Relaxed structures from a DFT study of the etch step (*O)2SiF2 + H2O(g) → (*O)SiF2(OH) + *OH (H2O breaking the Si-O back bond; once the site has reacted with 1 HF) on α-cristobalite SiO2(101) with 4.9 F per nm²

They can include metastable forms, forms that only their symmetry keeps from distorting, and reference structures, such as a clean host or a free molecule. Many lattices were held, and may come from another functional. Learned potentials proposed many of the starting structures, and made any amorphous part.

A slab (9 F, 11 H, 57 O and 32 Si atoms), relaxed in r2SCAN+rVV10 with the first 40 atoms held:
109
Lattice="12.8567 0 0 -2.0524 12.6918 0 0 0 22.5" pbc="T T F"
H 7.08 2.814 6
H 3.353 5.987 6
H -0.375 9.16 6
H 8.755 12.333 6
H 1.73 0.184 6.474
H 10.859 3.357 6.474
H 7.132 6.53 6.474
H 3.405 9.703 6.474
O 5.86 1.102 7.332
O 2.133 4.275 7.332
O 11.262 7.448 7.332
O 7.535 10.621 7.332
Si 6.589 2.542 7.355
Si 2.862 5.715 7.355
Si -0.866 8.888 7.355
Si 8.264 12.061 7.355
Si 2.254 0.294 7.843
O 9.266 0.518 7.774
Si 11.383 3.467 7.843
O 5.539 3.691 7.774
Si 7.656 6.64 7.843
O 1.812 6.864 7.774
Si 3.929 9.813 7.843
O 10.942 10.037 7.774
O 0 2.816 7.898
O 9.129 5.989 7.898
O 5.402 9.162 7.898
O 1.675 12.335 7.898
Si 5.232 0.017 8.345
O 2.383 1.84 8.29
Si 1.505 3.19 8.345
O 11.512 5.013 8.29
Si 10.634 6.363 8.345
O 7.785 8.186 8.29
Si 6.907 9.536 8.345
O 4.058 11.358 8.29
O 7.806 2.577 8.414
O 4.078 5.75 8.414
O 0.351 8.923 8.414
O 9.48 12.096 8.414
Si 9.1 1.715 8.848
Si 5.377 4.892 8.847
Si 1.65 8.065 8.844
Si 10.779 11.238 8.847
O 10.407 2.67 8.871
O 6.683 5.844 8.867
O 2.954 9.019 8.867
O -0.775 12.195 8.867
O 5.253 0.642 9.836
O 1.548 3.85 9.82
O 10.66 6.994 9.835
O 6.95 10.176 9.827
O 8.883 1.11 10.331
O 5.178 4.304 10.337
O 1.447 7.466 10.328
O 10.593 10.64 10.333
O 5.759 8.301 11.216
Si 4.631 0.362 11.298
O 0.342 2.123 11.332
Si 1.02 3.585 11.319
Si 10.118 6.736 11.333
Si 6.343 9.813 11.28
O 1.818 11.625 11.265
O 9.389 5.293 11.35
O 11.073 0.64 11.728
O 3.559 1.522 11.663
O -0.056 4.714 11.73
O 9.074 7.896 11.742
O 5.099 10.74 11.704
Si 9.585 1.259 11.777
Si 5.803 4.399 11.827
Si 2.071 7.626 11.811
Si -1.678 10.795 11.834
H 5.134 11.708 11.752
O 7.288 3.772 11.857
O 3.545 6.97 11.868
O -0.229 10.089 11.955
O 9.691 2.813 12.211
O 2.202 9.181 12.223
O -1.475 12.349 12.232
O 5.873 0.414 12.336
Si 12.545 0.995 12.267
Si 8.789 4.143 12.304
O 5.905 5.931 12.326
Si 5.068 7.3 12.269
Si 1.291 10.502 12.291
O 2.244 3.667 12.37
O 11.346 6.784 12.381
O 7.531 9.921 12.376
O 8.723 0.402 12.83
Si 3.487 2.714 12.752
O 4.848 3.563 12.816
Si -0.214 5.923 12.792
O 1.1 6.85 12.835
Si 8.861 9.108 12.793
O 10.144 10.078 12.835
H 5.823 0.046 13.229
F 12.474 1.536 13.744
F 5.107 7.99 13.69
F 1.404 11.105 13.745
F 8.808 4.667 13.787
F 3.248 2.097 14.176
F -0.428 5.335 14.23
F 8.655 8.519 14.232
H 5.114 10.851 14.159
Si 6.504 12.599 14.354
O 5.148 11.743 14.524
F 7.792 11.797 14.773
F 8.423 1.16 15.285
